Relaxed crystal structures

Ca2MoO4 (Pbca), relaxed in r2SCAN+U:
{"group": "Pbca", "cell": {"a": 5.575, "b": 5.692, "c": 11.647}, "sites": [["Ca", "8c", 0.0089, 0.0553, 0.35], ["Mo", "4a", 0, 0, 0], ["O", "8c", 0.0875, 0.0356, 0.8334], ["O", "8c", 0.1971, 0.2103, 0.5333]]}

Mg2MoO4 (Pbca), relaxed in r2SCAN+U:
{"group": "Pbca", "cell": {"a": 5.367, "b": 5.349, "c": 10.649}, "sites": [["Mg", "8c", 0.0375, 0.0462, 0.3375], ["Mo", "4a", 0, 0, 0], ["O", "8c", 0.1115, 0.0788, 0.8212], ["O", "8c", 0.1631, 0.1759, 0.5451]]}

Ca2CrO4 (Pbca), relaxed in r2SCAN+U:
{"group": "Pbca", "cell": {"a": 5.326, "b": 5.255, "c": 11.77}, "sites": [["Ca", "8c", 0.0101, 0.0115, 0.3548], ["Cr", "4a", 0, 0, 0], ["O", "8c", 0.0346, 0.0048, 0.8377], ["O", "8c", 0.2176, 0.2266, 0.5114]]}

Ca2SiO4 (I4/mmm), relaxed in r2SCAN+U:
{"group": "I4/mmm", "cell": {"a": 3.567, "c": 11.638}, "sites": [["Ca", "4e", 0, 0, 0.3538], ["Si", "2a", 0, 0, 0], ["O", "4c", 0, 0.5, 0], ["O", "4e", 0, 0, 0.1553]]}

Sr2GeO4 (I4/mmm), relaxed in r2SCAN+U:
{"group": "I4/mmm", "cell": {"a": 3.835, "c": 12.347}, "sites": [["Sr", "4e", 0, 0, 0.3557], ["Ge", "2a", 0, 0, 0], ["O", "4c", 0, 0.5, 0], ["O", "4e", 0, 0, 0.1536]]}

Ba2GeO4 (I4/mmm), relaxed in r2SCAN+U:
{"group": "I4/mmm", "cell": {"a": 3.993, "c": 13.046}, "sites": [["Ba", "4e", 0, 0, 0.3564], ["Ge", "2a", 0, 0, 0], ["O", "4c", 0, 0.5, 0], ["O", "4e", 0, 0, 0.1432]]}
